Relaxed structures from a DFT study of the etch step HF(g) → F (on 1 W) + H (on 3 W) (HF breaking its H-F bond) on bare WC(0001), ending in W

They can include metastable forms and reference structures, such as a clean host or a free molecule. Learned potentials proposed many of the starting structures, and made any amorphous part.

A slab (C36W48), relaxed in r2SCAN+rVV10 with the first 36 atoms held:
84
Lattice="10.0706 0 0 -5.0353 8.7213 0 0 0 22.5" pbc="T T F"
W 0 0 6
W 5.035 0 6
W 2.518 1.454 6
W 7.553 1.454 6
W 0 2.907 6
W 5.035 2.907 6
W -2.518 4.361 6
W 2.518 4.361 6
W 0 5.814 6
W 5.035 5.814 6
W -2.518 7.268 6
W 2.518 7.268 6
C 1.679 0 7.416
C 6.714 0 7.416
C -0.839 1.454 7.416
C 4.196 1.454 7.416
C 1.679 2.907 7.416
C 6.714 2.907 7.416
C -0.839 4.361 7.416
C 4.196 4.361 7.416
C -3.357 5.814 7.416
C 1.679 5.814 7.416
C -0.839 7.268 7.416
C 4.196 7.268 7.416
W 0 0 8.833
W 5.035 0 8.833
W 2.518 1.454 8.833
W 7.553 1.454 8.833
W 0 2.907 8.833
W 5.035 2.907 8.833
W -2.518 4.361 8.833
W 2.518 4.361 8.833
W 0 5.814 8.833
W 5.035 5.814 8.833
W -2.518 7.268 8.833
W 2.518 7.268 8.833
C 1.679 -0.001 10.252
C 6.714 0 10.253
C -0.839 1.454 10.253
C 4.196 1.453 10.253
C 1.679 2.907 10.253
C 6.714 2.908 10.253
C -0.84 4.36 10.253
C 4.196 4.36 10.253
C -3.358 5.814 10.253
C 1.679 5.815 10.253
C -0.839 7.267 10.253
C 4.196 7.268 10.253
W 0 0 11.67
W 5.035 0 11.669
W 2.518 1.453 11.669
W 7.553 1.454 11.669
W 0 2.907 11.67
W 5.036 2.907 11.67
W -2.518 4.361 11.67
W 2.517 4.361 11.669
W 0 5.814 11.67
W 5.035 5.814 11.67
W -2.518 7.268 11.669
W 2.518 7.268 11.669
C 6.715 0 13.104
C -0.839 1.454 13.105
C 4.196 1.454 13.104
C 1.679 2.907 13.103
C 6.713 2.907 13.105
C -0.84 4.361 13.105
C 4.196 4.361 13.104
C -3.356 5.814 13.104
C 1.678 5.814 13.104
C -0.839 7.268 13.104
C 4.195 7.269 13.104
C -3.357 8.72 13.104
W 0 0 14.46
W 5.036 0 14.459
W 2.518 1.453 14.459
W 7.553 1.453 14.459
W 0 2.907 14.459
W 5.035 2.907 14.46
W -2.518 4.361 14.46
W 2.518 4.361 14.459
W 0 5.814 14.46
W 5.036 5.814 14.459
W -2.518 7.268 14.46
W 2.517 7.268 14.459

A slab (C36FHW48), relaxed in r2SCAN+rVV10 with the first 36 atoms held:
86
Lattice="10.0706 0 0 -5.0353 8.7213 0 0 0 22.5" pbc="T T F"
W 0 0 6
W 5.035 0 6
W 2.518 1.454 6
W 7.553 1.454 6
W 0 2.907 6
W 5.035 2.907 6
W -2.518 4.361 6
W 2.518 4.361 6
W 0 5.814 6
W 5.035 5.814 6
W -2.518 7.268 6
W 2.518 7.268 6
C 1.679 0 7.416
C 6.714 0 7.416
C -0.839 1.454 7.416
C 4.196 1.454 7.416
C 1.679 2.907 7.416
C 6.714 2.907 7.416
C -0.839 4.361 7.416
C 4.196 4.361 7.416
C -3.357 5.814 7.416
C 1.679 5.814 7.416
C -0.839 7.268 7.416
C 4.196 7.268 7.416
W 0 0 8.833
W 5.035 0 8.833
W 2.518 1.454 8.833
W 7.553 1.454 8.833
W 0 2.907 8.833
W 5.035 2.907 8.833
W -2.518 4.361 8.833
W 2.518 4.361 8.833
W 0 5.814 8.833
W 5.035 5.814 8.833
W -2.518 7.268 8.833
W 2.518 7.268 8.833
C 6.713 0 10.252
C -0.839 1.454 10.252
C 4.196 1.453 10.253
C 1.679 2.907 10.252
C 6.714 2.907 10.252
C -0.839 4.361 10.253
C 4.197 4.361 10.253
C -3.356 5.815 10.255
C 1.678 5.815 10.252
C -0.84 7.268 10.254
C 4.197 7.268 10.253
C -3.356 8.72 10.253
W 2.518 1.452 11.67
W 7.553 1.454 11.668
W 0 2.908 11.669
W 5.035 2.906 11.668
W -2.518 4.363 11.671
W 2.517 4.361 11.668
W -0.001 5.815 11.671
W 5.037 5.815 11.671
W -2.518 7.268 11.673
W 2.518 7.268 11.668
W -5.034 8.72 11.669
W -0.002 8.72 11.67
C 6.715 0 13.101
C -0.838 1.454 13.101
C 4.195 1.452 13.101
C 1.679 2.906 13.101
C 6.711 2.905 13.098
C -0.84 4.362 13.104
C 4.195 4.362 13.101
C -3.351 5.823 13.113
C 1.681 5.815 13.099
C -0.849 7.268 13.112
C 4.197 7.268 13.102
C -3.353 8.715 13.108
W -0.004 0.006 14.456
W 5.046 0.003 14.457
W 2.516 1.459 14.456
W 7.553 1.455 14.458
W 0.001 2.905 14.459
W 5.036 2.906 14.456
W 2.517 4.362 14.458
W 7.55 4.353 14.457
W 0.008 5.813 14.457
W 5.028 5.806 14.458
W -2.521 7.274 14.497
W 2.518 7.266 14.456
H -1.974 6.301 16.732
F -2.434 7.122 16.876
